Relaxed structures: P21/c La2Si2O7(011) on F-43m AlAs(110)

1 cell of La2Si2O7(011) on 4 of AlAs(110), with [100] along [001]; the film is strained by +4.5% and +1.5% in the plane and −2.4% along its normal. The learned potential PET-MAD placed the film on the substrate, for up to three pairs of terminations. DFT then relaxed up to 6 Å on each side of the interface, with the rest of the substrate held and the rest of the film rigid, and the same atoms of each slab alone.

The strained slab of P21/c La2Si2O7(011) alone (24 La, 84 O and 24 Si atoms), relaxed in r2SCAN+rVV10:
132
Lattice="0 5.6672 0 -16.0292 0 0 0 0 33.6" pbc="T T F"
La -7.841 2.583 6.647
O -7.511 0.29 6.831
O -15.773 1.444 6.788
O -5.765 2.874 7.099
O -0.136 4.329 7.065
O -12.754 4.29 7.362
La -1.929 2.688 7.494
Si -15.976 0.122 7.722
O -9.286 4.195 7.755
O -12.541 1.43 7.859
O -9.532 1.364 7.862
Si -8.619 0.001 7.968
La -14.409 2.87 8.088
O -3.749 4.165 8.28
Si -12.909 5.596 8.3
Si -4.8 2.928 8.387
O -3.816 1.623 8.51
O -1.199 0.609 8.627
O -14.577 0.004 8.655
La -10.867 2.903 9.098
O -8.053 0.017 9.522
O -1.412 3.471 9.524
O -12.146 5.124 9.65
O -5.753 2.998 9.715
La -2.934 5.659 10.078
O -15.255 2.75 10.629
O -12.696 2.362 10.661
O -10.028 1.381 10.83
Si -8.94 0.151 10.88
Si -0.846 2.988 10.944
O -9.764 4.423 11.173
Si -5.319 2.96 11.277
O -1.51 1.64 11.555
Si -13.945 2.699 11.613
O -4.269 4.196 11.624
O -4.529 1.588 11.713
La -12.012 0.067 11.816
O -1.117 4.218 11.974
O -8.008 0.574 12.134
O -6.616 3.289 12.182
O -13.809 4.071 12.47
O -14.024 1.457 12.693
La -8.902 2.82 12.889
La -5.952 5.62 13.021
La -2.88 2.892 13.355
La -15.959 0.031 13.488
O -10.833 1.398 13.683
O -11.048 4.451 13.901
O -0.822 2.284 14.241
O -2.216 5.237 14.192
O -7.718 4.301 14.402
La -12.846 2.789 14.563
O -4.303 1.264 14.667
Si -10.918 0.153 14.785
O -7.366 1.235 14.804
O -4.555 4.317 14.772
Si -3.512 5.562 15.1
O -15.091 4.088 15.185
Si -8.01 5.535 15.433
Si -15.916 2.707 15.486
O -12.258 0.524 15.612
O -14.865 1.461 15.633
O -9.598 0.093 15.731
La -6.063 2.85 16.183
O -12.704 3.457 16.723
O -3.102 5.581 16.669
O -0.803 2.906 16.816
O -7.234 5.037 16.763
La -13.878 5.636 17.298
O -10.343 2.724 17.754
O -5.073 1.36 17.85
O -7.683 2.298 17.864
Si -4.018 0.116 17.997
Si -11.93 2.954 18.051
O -4.842 4.402 18.301
Si -0.396 2.927 18.385
O -12.576 1.588 18.678
Si -9.02 2.67 18.697
O -15.381 4.17 18.713
O -15.636 1.558 18.821
La -7.09 0.037 18.924
O -12.223 4.188 19.082
O -3.086 0.544 19.242
O -1.693 3.259 19.29
O -8.886 4.041 19.578
O -9.102 1.427 19.801
La -3.98 2.79 19.997
La -1.03 5.59 20.129
La -13.987 2.862 20.463
La -11.036 0.001 20.596
O -5.91 1.368 20.791
O -6.126 4.421 21.009
O -11.928 2.254 21.349
O -13.323 5.207 21.3
O -2.795 4.271 21.51
La -7.923 2.759 21.671
O -15.41 1.233 21.775
Si -5.995 0.123 21.893
O -2.443 1.204 21.912
O -15.662 4.287 21.88
Si -14.621 5.533 22.21
O -10.171 4.05 22.326
Si -3.106 5.517 22.517
Si -10.999 2.654 22.606
O -7.362 0.445 22.669
O -9.925 1.419 22.658
O -4.691 0.078 22.834
La -1.031 2.884 23.407
O -14.22 5.509 23.777
O -7.804 3.29 23.931
O -2.425 5.043 23.899
O -11.88 2.736 23.973
La -9.005 5.54 24.32
O -5.348 2.757 24.789
O -0.152 1.253 24.951
O -2.698 2.339 25.016
Si -15.174 5.64 25.104
Si -6.947 2.765 25.188
O -0.175 4.392 25.271
Si -11.269 2.717 25.511
O -10.336 4.066 25.591
O -10.62 1.237 25.726
O -7.297 1.235 25.672
Si -4.052 2.755 25.793
La -2.069 0.149 25.911
O -14.156 0.11 26.347
O -7.128 3.865 26.381
O -3.995 4.232 26.502
O -12.384 3.044 26.632
La -12.107 5.327 26.769
O -4.233 1.506 26.855
La -5.888 5.594 26.962
